Relaxed structures from a DFT study of these cases:
- a Ge dangling bond (backed by three O) with P in place of the Ge near the interface of nitrided GeO2 on Ge(001)
- a Ge dangling bond (backed by three O) near the interface of nitrided GeO2 on Ge(001)

They can include metastable forms and reference structures, such as a clean host or a free molecule. Learned potentials proposed many of the starting structures, and made any amorphous part.

A periodic cell (Ge124H3N8O56P), relaxed in r2SCAN:
192
Lattice="11.3532 0 0 0 11.3532 0 0.4159 -0.037 28.0251" pbc="T T T"
O 5.49 0.061 0.154
O 5.647 5.465 0.171
O 0.139 6.203 0.212
Ge 6.938 6.556 0.768
Ge 4.509 10.053 0.774
Ge 1.188 0.943 0.858
Ge 10.651 10.596 0.948
Ge 9.551 3.555 0.991
Ge 4.455 4.401 0.979
Ge 1.509 7.076 1.025
Ge 7.698 1.923 1.155
Ge 5.885 8.458 2.058
Ge 0.155 2.741 2.193
Ge 8.628 5.522 2.205
Ge 0.168 8.69 2.242
Ge 2.948 11.272 2.245
Ge 8.791 0.073 2.303
Ge 5.806 2.848 2.343
Ge 2.946 5.67 2.386
Ge 10.064 7.097 3.529
Ge 7.316 9.875 3.542
Ge 4.381 1.36 3.65
Ge 1.533 4.172 3.667
Ge 4.439 7.154 3.651
Ge 10.142 1.44 3.801
Ge 7.218 4.266 3.783
Ge 1.607 9.915 3.782
Ge 0.123 5.666 5.015
Ge 8.679 8.479 5.038
Ge 5.863 11.286 5.007
Ge 2.972 2.781 5.094
Ge 5.82 5.731 5.125
Ge 3.037 8.499 5.142
Ge 0.19 -0.001 5.172
Ge 8.674 2.847 5.158
Ge 7.253 1.364 6.489
Ge 4.394 4.246 6.488
Ge 10.091 4.289 6.529
Ge 1.579 7.037 6.482
Ge 7.259 7.126 6.53
Ge 4.459 9.93 6.522
Ge 10.097 9.896 6.505
Ge 1.586 1.409 6.583
Ge 5.828 2.811 7.885
Ge 2.989 5.643 7.942
Ge 8.678 5.702 7.932
Ge 0.176 8.474 7.902
Ge 3.027 11.331 7.943
Ge 8.679 11.326 7.929
Ge 0.154 2.855 7.957
Ge 5.847 8.519 7.971
Ge 4.427 1.407 9.34
Ge 7.242 4.257 9.299
Ge 1.609 9.878 9.338
Ge 10.082 1.418 9.375
Ge 1.582 4.241 9.387
Ge 4.411 7.075 9.38
Ge 10.11 7.098 9.35
Ge 7.277 9.934 9.376
Ge 0.183 11.298 10.735
Ge 5.847 0.008 10.758
Ge 3.013 2.799 10.771
Ge 8.635 2.885 10.76
Ge 5.852 5.642 10.774
Ge 0.169 5.692 10.771
Ge 3.004 8.492 10.832
Ge 8.697 8.505 10.773
Ge 1.615 1.331 12.163
Ge 7.193 1.48 12.173
Ge 4.434 4.207 12.191
Ge 10.06 4.328 12.176
Ge 7.288 7.079 12.189
Ge 4.483 9.933 12.213
Ge 10.127 9.898 12.191
Ge 1.562 7.062 12.256
Ge 11.471 2.791 13.424
Ge 8.669 0.058 13.455
Ge 3.022 5.591 13.598
Ge 5.906 8.49 13.628
Ge 5.775 2.815 13.721
Ge 8.697 5.764 13.706
Ge 11.475 8.463 13.705
Ge 3.08 11.332 13.657
Ge 10.047 1.458 14.874
Ge 1.513 4.101 14.867
Ge 7.346 10.038 14.941
Ge 7.287 4.25 15.031
Ge 4.451 7.04 14.986
Ge 1.646 9.888 15.014
Ge 4.381 1.377 15.261
Ge 9.985 7.223 15.324
Ge 11.566 0.096 16.169
Ge 0.336 5.7 16.256
Ge 8.73 2.856 16.37
Ge 6.003 5.807 16.414
Ge 2.774 8.128 16.363
Ge 2.527 2.559 16.518
Ge 5.963 11.279 16.528
O 1.699 6.758 16.578
Ge 9.04 9.298 16.565
O 7.138 7.123 16.889
N 1.225 1.341 17.201
H 9.669 3.693 17.232
N 10.459 10.337 17.218
O 4.954 10.153 17.475
Ge 7.247 1.581 17.812
O 11.538 4.774 17.794
N 2.969 3.627 18.018
O 5.39 5.285 17.997
O 5.729 2.501 18.066
O 3.222 8.173 18.071
N 8.07 9.42 18.188
Ge 7.316 7.79 18.516
Ge 4.706 3.796 18.619
Ge 1.569 0.655 18.845
Ge 4.555 9.02 18.756
Ge 11.132 9.631 18.796
O 1.412 10.254 18.794
Ge 1.558 4.457 18.86
O 11.244 7.888 18.861
O 3.225 0.971 19.276
O 5.776 7.896 19.295
N 8.21 1.127 19.366
O 8.428 6.775 19.355
O 1.907 5.991 19.613
Ge 8.471 10.631 19.575
O 8.575 4.019 19.845
O 0.438 0.949 20.14
O 10.081 10.174 20.102
O 0.948 3.595 20.244
Ge 0.514 6.893 20.172
O 4.125 9.728 20.277
O 4.826 3.815 20.369
Ge 8.887 5.608 20.54
Ge 3.926 0.043 20.597
Ge 8.465 2.451 20.672
O 5.414 0.909 20.809
O 10.586 5.884 20.839
O 7.286 10.198 20.802
Ge 11.642 2.32 21.198
Ge 5.403 2.545 21.439
O 1.162 7.893 21.435
O 9.941 2.362 21.635
O 7.114 2.698 21.81
O 2.884 0.131 21.979
O 7.984 5.783 22.032
P 7.205 9.973 22.384
O 8.146 8.626 22.473
O 1.236 2.275 22.685
O 4.224 2.585 22.758
O 8.279 11.101 22.925
Ge 2.806 1.55 22.998
Ge 7.443 7.115 23.023
O 5.708 7.303 22.975
Ge 1.508 7.456 23.084
O 1.633 5.679 23.265
O 3.054 8.141 23.54
O 11.522 8.274 23.888
Ge 4.48 7.361 24.207
O 2.974 0.887 24.598
O 4.183 5.668 24.586
Ge 8.52 -0.028 24.671
Ge 2.518 5.155 24.723
O 7.882 6.947 24.681
O 9.287 1.524 24.984
O 2.599 3.479 25.227
H 7.133 4.096 25.224
Ge 11.059 9.361 25.174
O 9.38 9.876 25.18
O 0.456 10.955 25.183
O 6.904 11.286 25.393
N 8.09 4.202 25.539
O 10.361 5.823 25.703
O 4.922 8.198 25.685
Ge 2.035 0.015 25.792
Ge 8.613 5.894 25.848
O 1.799 6.284 25.841
O 2.611 9.765 26.149
O 5.03 1.951 26.152
Ge 8.867 2.722 26.235
Ge 3.414 2.565 26.545
Ge 11.615 6.638 26.572
O 11.317 8.374 26.611
Ge 6.332 0.919 26.736
Ge 3.885 8.857 26.953
N 2.241 1.242 27.132
O 10.211 3.322 27.22
O 8.302 6.801 27.325
N 7.755 1.827 27.364
H 10.483 10.307 27.595
O 3.676 3.726 27.836
O 3.12 7.545 27.844

A periodic cell (Ge124H3N8O56P, charge +1, net moment 1 μB), relaxed in r2SCAN:
192
Lattice="11.3532 0 0 0 11.3532 0 0.4159 -0.037 28.0251" pbc="T T T"
O 5.495 0.051 0.157
O 5.673 5.469 0.165
O 0.176 6.164 0.197
Ge 6.95 6.564 0.788
Ge 4.503 10.057 0.802
Ge 1.194 0.96 0.864
Ge 10.661 10.602 0.948
Ge 9.558 3.564 1.018
Ge 4.474 4.412 0.977
Ge 1.518 7.069 1.029
Ge 7.71 1.922 1.174
Ge 5.889 8.462 2.071
Ge 0.161 2.747 2.21
Ge 8.631 5.528 2.225
Ge 0.169 8.686 2.237
Ge 8.802 0.07 2.31
Ge 5.811 2.851 2.345
Ge 2.946 11.286 2.258
Ge 2.961 5.671 2.387
Ge 10.069 7.103 3.536
Ge 7.32 9.88 3.549
Ge 4.385 1.368 3.656
Ge 1.542 4.179 3.672
Ge 4.443 7.155 3.66
Ge 10.147 1.439 3.81
Ge 7.218 4.265 3.791
Ge 1.605 9.913 3.781
Ge 0.127 5.67 5.017
Ge 8.68 8.481 5.042
Ge 5.865 11.29 5.01
Ge 2.974 2.785 5.099
Ge 5.821 5.73 5.132
Ge 3.037 8.501 5.142
Ge 0.191 -0.005 5.176
Ge 8.675 2.846 5.162
Ge 7.251 1.366 6.49
Ge 4.393 4.248 6.493
Ge 10.093 4.291 6.526
Ge 1.579 7.041 6.483
Ge 7.26 7.127 6.53
Ge 4.459 9.932 6.52
Ge 10.095 9.898 6.508
Ge 1.587 1.409 6.582
Ge 5.826 2.811 7.885
Ge 2.985 5.645 7.941
Ge 8.678 5.702 7.929
Ge 0.174 8.474 7.902
Ge 3.025 11.332 7.94
Ge 8.675 11.327 7.927
Ge 0.152 2.855 7.952
Ge 5.844 8.52 7.966
Ge 4.423 1.407 9.338
Ge 7.24 4.258 9.292
Ge 10.108 7.098 9.348
Ge 1.605 9.88 9.333
Ge 10.078 1.42 9.368
Ge 1.577 4.241 9.382
Ge 4.407 7.077 9.374
Ge 7.271 9.934 9.37
Ge 0.176 11.3 10.725
Ge 5.839 0.005 10.753
Ge 3.006 2.799 10.764
Ge 8.63 2.886 10.751
Ge 5.846 5.641 10.763
Ge 0.165 5.69 10.767
Ge 2.999 8.492 10.824
Ge 8.691 8.506 10.764
Ge 1.604 1.333 12.153
Ge 7.186 1.48 12.16
Ge 4.427 4.208 12.18
Ge 10.054 4.327 12.168
Ge 1.56 7.06 12.248
Ge 7.279 7.079 12.174
Ge 4.472 9.932 12.207
Ge 10.12 9.901 12.179
Ge 8.662 0.06 13.443
Ge 11.462 2.791 13.416
Ge 3.021 5.591 13.592
Ge 5.896 8.485 13.613
Ge 3.061 11.33 13.644
Ge 5.764 2.81 13.704
Ge 8.683 5.764 13.687
Ge 11.469 8.466 13.687
Ge 10.035 1.46 14.867
Ge 1.508 4.101 14.856
Ge 7.336 10.032 14.919
Ge 7.272 4.25 15.007
Ge 4.447 7.042 14.985
Ge 1.631 9.886 15.007
Ge 4.363 1.375 15.239
Ge 9.985 7.213 15.295
Ge 11.549 0.094 16.163
Ge 0.331 5.702 16.239
Ge 8.721 2.872 16.351
Ge 5.993 5.79 16.407
Ge 2.762 8.126 16.352
Ge 2.514 2.555 16.506
Ge 9.039 9.277 16.526
Ge 5.94 11.27 16.494
O 1.682 6.765 16.591
O 7.172 7.065 16.906
N 1.213 1.336 17.197
H 9.646 3.7 17.235
N 10.432 10.341 17.227
O 4.942 10.178 17.494
Ge 7.216 1.589 17.756
O 11.517 4.792 17.785
N 2.948 3.614 18.018
O 5.387 5.266 17.996
O 5.701 2.471 18.095
O 3.213 8.167 18.064
N 8.042 9.414 18.148
Ge 7.305 7.779 18.507
Ge 4.684 3.785 18.614
Ge 4.539 9.02 18.746
Ge 1.566 0.646 18.832
Ge 1.533 4.448 18.844
Ge 11.144 9.608 18.778
O 1.417 10.241 18.785
O 11.232 7.868 18.863
O 3.218 0.967 19.285
N 8.179 1.124 19.328
O 5.772 7.91 19.291
Ge 8.511 10.658 19.443
O 8.416 6.858 19.454
O 1.895 5.965 19.632
O 8.565 4.031 19.838
O 0.447 0.916 20.145
O 10.066 10.163 20.076
O 0.85 3.59 20.198
Ge 0.509 6.88 20.177
O 4.128 9.71 20.286
O 4.807 3.788 20.367
Ge 8.884 5.61 20.544
Ge 3.898 0.023 20.6
Ge 8.455 2.449 20.64
O 7.401 10.172 20.817
O 5.408 0.85 20.852
O 10.57 5.901 20.878
Ge 11.628 2.3 21.179
Ge 5.39 2.513 21.422
O 1.154 7.906 21.423
O 9.919 2.313 21.61
O 7.107 2.668 21.78
O 2.865 0.113 21.988
O 7.953 5.763 22.042
P 7.543 9.933 22.317
O 8.26 8.576 22.553
O 1.228 2.283 22.662
O 4.219 2.568 22.746
Ge 2.792 1.547 22.99
O 5.757 7.512 23.002
O 8.306 11.103 22.996
Ge 7.433 7.047 23.075
Ge 1.526 7.474 23.066
O 1.679 5.699 23.228
O 3.066 8.19 23.508
O 11.544 8.292 23.881
Ge 4.478 7.428 24.211
O 4.229 5.716 24.52
O 2.961 0.895 24.592
Ge 2.566 5.172 24.685
O 7.868 6.925 24.721
Ge 8.575 -0.032 24.807
O 9.33 1.523 25.018
O 2.658 3.5 25.192
Ge 11.114 9.348 25.201
O 9.408 9.834 25.169
O 0.448 10.966 25.209
H 7.111 4.104 25.35
O 6.928 11.273 25.408
N 8.1 4.2 25.552
O 10.381 5.829 25.686
O 4.914 8.247 25.693
Ge 2.036 0.038 25.806
O 1.827 6.293 25.797
Ge 8.641 5.883 25.893
O 5.043 1.937 26.134
O 2.605 9.783 26.149
Ge 8.883 2.733 26.271
Ge 3.432 2.58 26.536
Ge 11.654 6.614 26.567
O 11.351 8.352 26.623
Ge 6.333 0.921 26.756
Ge 3.871 8.878 26.979
N 2.248 1.271 27.132
O 10.226 3.337 27.239
O 8.334 6.809 27.347
N 7.774 1.808 27.37
H 10.494 10.316 27.592
O 3.711 3.754 27.805
O 3.101 7.542 27.819

A periodic cell (Ge124H3N8O56P, charge +2), relaxed in r2SCAN:
192
Lattice="11.3532 0 0 0 11.3532 0 0.4159 -0.037 28.0251" pbc="T T T"
O 5.506 0.07 0.152
O 5.644 5.46 0.155
O 0.135 6.211 0.198
Ge 6.94 6.549 0.737
Ge 4.518 10.058 0.74
Ge 1.193 0.942 0.834
Ge 10.651 10.592 0.922
Ge 9.561 3.553 0.966
Ge 4.45 4.397 0.952
Ge 1.511 7.07 0.999
Ge 7.702 1.923 1.129
Ge 5.884 8.457 2.04
Ge 0.165 2.741 2.179
Ge 8.635 5.521 2.188
Ge 0.166 8.688 2.228
Ge 2.956 11.269 2.226
Ge 8.792 0.068 2.288
Ge 5.808 2.846 2.327
Ge 2.949 5.67 2.373
Ge 10.063 7.1 3.504
Ge 7.316 9.871 3.517
Ge 4.381 1.36 3.626
Ge 1.536 4.175 3.647
Ge 4.441 7.154 3.626
Ge 10.146 1.438 3.775
Ge 7.222 4.265 3.757
Ge 1.611 9.915 3.755
Ge 0.12 5.668 5.008
Ge 8.682 8.482 5.03
Ge 5.867 11.286 4.997
Ge 2.976 2.78 5.086
Ge 8.679 2.845 5.148
Ge 5.821 5.73 5.115
Ge 3.038 8.501 5.132
Ge 0.194 -0.003 5.163
Ge 7.256 1.364 6.468
Ge 4.396 4.247 6.47
Ge 10.094 4.286 6.513
Ge 1.58 7.04 6.461
Ge 7.263 7.124 6.51
Ge 4.465 9.928 6.504
Ge 10.099 9.897 6.487
Ge 1.591 1.407 6.565
Ge 5.832 2.811 7.884
Ge 2.99 5.646 7.939
Ge 8.68 5.699 7.933
Ge 0.179 8.475 7.903
Ge 3.033 11.329 7.943
Ge 8.681 11.328 7.928
Ge 0.157 2.852 7.956
Ge 5.852 8.518 7.97
Ge 4.434 1.407 9.329
Ge 7.244 4.256 9.29
Ge 10.11 7.098 9.34
Ge 1.612 9.88 9.327
Ge 10.084 1.418 9.363
Ge 1.586 4.241 9.374
Ge 4.416 7.073 9.365
Ge 7.281 9.934 9.366
Ge 0.187 11.302 10.743
Ge 5.852 0.009 10.772
Ge 3.018 2.801 10.777
Ge 8.637 2.882 10.773
Ge 5.855 5.642 10.786
Ge 0.168 5.688 10.777
Ge 3.007 8.491 10.835
Ge 8.702 8.508 10.783
Ge 1.621 1.337 12.16
Ge 7.194 1.483 12.181
Ge 4.447 4.197 12.191
Ge 10.056 4.329 12.175
Ge 1.567 7.058 12.245
Ge 7.29 7.079 12.186
Ge 4.483 9.929 12.207
Ge 10.136 9.902 12.19
Ge 11.478 2.798 13.446
Ge 8.679 0.053 13.485
Ge 3.026 5.589 13.613
Ge 5.904 8.489 13.646
Ge 3.083 -0.018 13.668
Ge 8.691 5.762 13.721
Ge 11.486 8.461 13.72
Ge 5.779 2.813 13.752
Ge 10.047 1.471 14.888
Ge 1.532 4.101 14.878
Ge 7.335 10.038 14.949
Ge 7.292 4.249 15.048
Ge 4.45 7.036 14.989
Ge 1.655 9.891 15.014
Ge 4.387 1.366 15.272
Ge 9.983 7.224 15.312
Ge 11.573 0.101 16.197
Ge 0.337 5.7 16.281
Ge 8.73 2.854 16.403
Ge 6.006 5.818 16.44
Ge 2.783 8.14 16.401
Ge 2.531 2.556 16.553
O 1.661 6.808 16.563
Ge 9.04 9.315 16.596
Ge 5.965 11.266 16.571
O 7.116 7.157 16.886
N 1.238 1.333 17.219
N 10.47 10.334 17.226
H 9.674 3.694 17.255
O 4.963 10.098 17.462
O 11.546 4.762 17.798
Ge 7.246 1.582 17.852
O 5.733 2.525 18.029
N 2.972 3.628 18.037
O 5.382 5.3 18.011
O 3.236 8.149 18.1
N 8.08 9.421 18.211
Ge 7.324 7.786 18.532
Ge 4.713 3.802 18.637
Ge 4.567 9.006 18.789
Ge 11.136 9.631 18.821
O 1.417 10.249 18.786
Ge 1.586 0.647 18.872
Ge 1.557 4.451 18.887
O 11.242 7.89 18.865
O 3.252 0.953 19.261
O 8.442 6.728 19.301
O 5.792 7.887 19.324
N 8.217 1.129 19.39
O 1.904 5.995 19.612
Ge 8.471 10.634 19.607
O 8.595 4.004 19.853
O 10.086 10.183 20.121
O 0.462 0.939 20.167
Ge 0.514 6.898 20.182
O 0.927 3.589 20.251
O 4.139 9.735 20.294
O 4.849 3.818 20.379
Ge 8.893 5.603 20.534
Ge 3.95 0.055 20.609
Ge 8.479 2.452 20.703
O 5.434 0.93 20.803
O 10.588 5.889 20.844
O 7.265 10.195 20.804
Ge 11.651 2.311 21.226
O 1.171 7.906 21.43
Ge 5.423 2.555 21.463
O 9.953 2.342 21.661
O 7.131 2.705 21.838
O 2.898 0.153 21.978
O 7.97 5.788 22.009
P 7.199 9.969 22.391
O 8.145 8.627 22.461
O 1.253 2.287 22.703
O 4.243 2.597 22.775
O 8.276 11.1 22.916
Ge 2.824 1.563 23.011
Ge 7.437 7.116 23.008
O 5.704 7.309 22.954
Ge 1.511 7.463 23.081
O 1.632 5.686 23.26
O 3.053 8.151 23.543
O 11.517 8.266 23.883
Ge 4.482 7.361 24.19
O 2.995 0.886 24.605
O 4.188 5.669 24.574
Ge 8.524 -0.029 24.661
Ge 2.522 5.159 24.713
O 7.875 6.946 24.666
O 9.298 1.519 24.972
O 2.604 3.479 25.211
H 7.155 4.09 25.167
Ge 11.058 9.36 25.161
O 9.38 9.876 25.177
O 0.458 10.954 25.166
O 6.907 11.289 25.383
N 8.098 4.2 25.519
O 10.368 5.821 25.682
O 4.929 8.198 25.671
Ge 2.034 0.01 25.779
Ge 8.62 5.892 25.819
O 1.813 6.28 25.848
O 5.039 1.963 26.157
Ge 8.876 2.723 26.21
O 2.599 9.761 26.159
Ge 3.413 2.563 26.524
Ge 11.618 6.642 26.549
O 11.32 8.377 26.602
Ge 6.338 0.922 26.721
Ge 3.89 8.855 26.928
N 2.24 1.24 27.119
O 10.217 3.327 27.204
N 7.764 1.832 27.347
O 8.314 6.788 27.308
H 10.467 10.301 27.578
O 3.664 3.718 27.831
O 3.147 7.554 27.858

A periodic cell (Ge124H3N8O56P, charge +1, net moment 1 μB), relaxed in HSE06:
192
Lattice="11.3532 0 0 0 11.3532 0 0.4159 -0.037 28.0251" pbc="T T T"
O 5.517 0.033 0.16
O 5.665 5.478 0.202
O 0.172 6.195 0.217
Ge 6.95 6.566 0.798
Ge 4.519 10.055 0.812
Ge 1.197 0.956 0.868
Ge 9.555 3.555 1.035
Ge 4.479 4.413 1.003
Ge 1.516 7.083 1.049
Ge 10.666 10.598 0.968
Ge 7.703 1.921 1.183
Ge 5.894 8.457 2.084
Ge 0.163 2.738 2.218
Ge 8.636 5.528 2.23
Ge 8.8 0.07 2.316
Ge 0.171 8.69 2.266
Ge 2.953 11.284 2.26
Ge 5.815 2.856 2.367
Ge 2.959 5.676 2.398
Ge 10.068 7.103 3.547
Ge 7.321 9.878 3.557
Ge 4.384 1.369 3.665
Ge 1.539 4.179 3.677
Ge 4.446 7.156 3.67
Ge 10.147 1.437 3.814
Ge 7.226 4.27 3.801
Ge 1.614 9.92 3.794
Ge 0.126 5.67 5.023
Ge 5.866 11.289 5.013
Ge 2.973 2.787 5.104
Ge 5.823 5.731 5.138
Ge 8.68 8.482 5.05
Ge 0.193 -0.003 5.182
Ge 8.68 2.847 5.167
Ge 3.042 8.503 5.151
Ge 7.253 1.367 6.49
Ge 4.394 4.249 6.495
Ge 10.096 4.292 6.532
Ge 1.58 7.041 6.484
Ge 7.26 7.129 6.537
Ge 4.463 9.934 6.527
Ge 10.098 9.898 6.511
Ge 1.586 1.412 6.587
Ge 5.827 2.811 7.883
Ge 2.986 5.647 7.941
Ge 8.68 5.703 7.931
Ge 0.176 8.475 7.902
Ge 3.027 11.333 7.941
Ge 8.678 11.329 7.927
Ge 0.152 2.856 7.957
Ge 5.846 8.521 7.972
Ge 4.425 1.409 9.335
Ge 7.241 4.258 9.29
Ge 10.11 7.099 9.347
Ge 1.606 9.881 9.332
Ge 10.076 1.422 9.37
Ge 1.579 4.244 9.382
Ge 4.406 7.078 9.374
Ge 7.275 9.936 9.37
Ge 5.841 0.008 10.75
Ge 0.176 11.301 10.722
Ge 3.007 2.8 10.76
Ge 8.629 2.887 10.752
Ge 5.847 5.641 10.758
Ge 0.166 5.691 10.765
Ge 2.998 8.493 10.823
Ge 8.694 8.508 10.761
Ge 1.604 1.336 12.146
Ge 7.184 1.481 12.161
Ge 4.431 4.205 12.173
Ge 10.052 4.329 12.166
Ge 1.56 7.06 12.245
Ge 7.279 7.081 12.165
Ge 4.472 9.935 12.2
Ge 10.122 9.902 12.175
Ge 8.663 0.061 13.438
Ge 11.461 2.791 13.411
Ge 3.062 -0.017 13.632
Ge 3.025 5.589 13.581
Ge 5.897 8.488 13.602
Ge 5.761 2.809 13.702
Ge 8.679 5.765 13.679
Ge 11.467 8.466 13.678
Ge 1.513 4.101 14.847
Ge 10.039 1.456 14.864
Ge 7.334 10.032 14.912
Ge 7.271 4.249 15
Ge 4.454 7.038 14.968
Ge 1.636 9.888 14.987
Ge 4.356 1.377 15.235
Ge 9.98 7.214 15.279
Ge 11.551 0.082 16.155
Ge 0.336 5.712 16.214
Ge 8.724 2.873 16.344
Ge 2.767 8.13 16.324
Ge 5.993 5.79 16.398
Ge 2.502 2.549 16.504
Ge 9.036 9.271 16.515
Ge 5.94 11.274 16.484
O 1.657 6.803 16.561
O 7.171 7.053 16.909
N 1.223 1.314 17.185
H 9.646 3.705 17.23
N 10.439 10.316 17.201
O 4.98 10.185 17.51
Ge 7.21 1.595 17.742
O 11.523 4.793 17.746
N 2.927 3.593 18.028
O 5.34 5.257 17.959
O 3.226 8.184 18.027
O 5.698 2.486 18.056
N 8.061 9.4 18.147
Ge 7.31 7.774 18.499
Ge 4.669 3.778 18.597
Ge 4.543 9.019 18.732
Ge 1.574 0.627 18.816
Ge 1.508 4.439 18.831
Ge 11.135 9.604 18.761
O 1.403 10.231 18.76
O 11.216 7.873 18.891
O 3.22 0.933 19.278
N 8.16 1.123 19.313
O 5.776 7.914 19.268
Ge 8.505 10.663 19.427
O 8.391 6.834 19.45
O 1.863 5.948 19.627
O 8.571 4.027 19.856
O 10.069 10.197 20.043
O 0.486 0.908 20.143
O 0.757 3.589 20.148
Ge 0.499 6.878 20.187
O 4.815 3.768 20.344
O 4.129 9.702 20.27
Ge 8.876 5.608 20.55
Ge 3.898 0.008 20.598
Ge 8.45 2.439 20.628
O 5.396 0.846 20.848
O 7.424 10.185 20.821
O 10.552 5.919 20.887
Ge 11.621 2.291 21.157
Ge 5.387 2.505 21.412
O 1.163 7.881 21.434
O 9.915 2.269 21.581
O 7.101 2.654 21.76
O 2.878 0.104 21.99
O 7.943 5.776 22.038
P 7.545 9.938 22.316
O 1.246 2.293 22.617
O 8.247 8.582 22.553
O 4.211 2.56 22.724
Ge 2.789 1.541 22.975
O 5.765 7.507 23.029
O 8.294 11.096 23.014
Ge 7.437 7.051 23.079
Ge 1.532 7.473 23.077
O 1.679 5.707 23.267
O 3.072 8.177 23.517
O 11.563 8.308 23.885
Ge 4.481 7.428 24.225
O 4.224 5.724 24.534
O 2.931 0.919 24.584
Ge 2.57 5.178 24.714
O 7.907 6.919 24.708
Ge 8.572 -0.029 24.816
O 9.317 1.523 25.04
O 2.672 3.518 25.233
Ge 11.118 9.356 25.2
O 9.421 9.851 25.172
O 0.46 10.962 25.226
H 7.131 4.111 25.316
O 6.936 11.276 25.429
N 8.105 4.206 25.57
O 10.383 5.838 25.725
O 4.905 8.24 25.708
Ge 2.04 0.053 25.81
O 1.826 6.281 25.829
Ge 8.645 5.887 25.901
O 2.65 9.82 26.148
O 5.024 1.903 26.152
Ge 8.875 2.737 26.286
Ge 3.434 2.58 26.56
Ge 11.659 6.625 26.587
O 11.36 8.359 26.613
Ge 6.333 0.919 26.77
Ge 3.875 8.888 26.989
N 2.243 1.278 27.14
O 10.209 3.337 27.26
O 8.303 6.809 27.344
N 7.759 1.824 27.382
H 10.504 10.284 27.616
O 3.736 3.723 27.841
O 3.074 7.586 27.839
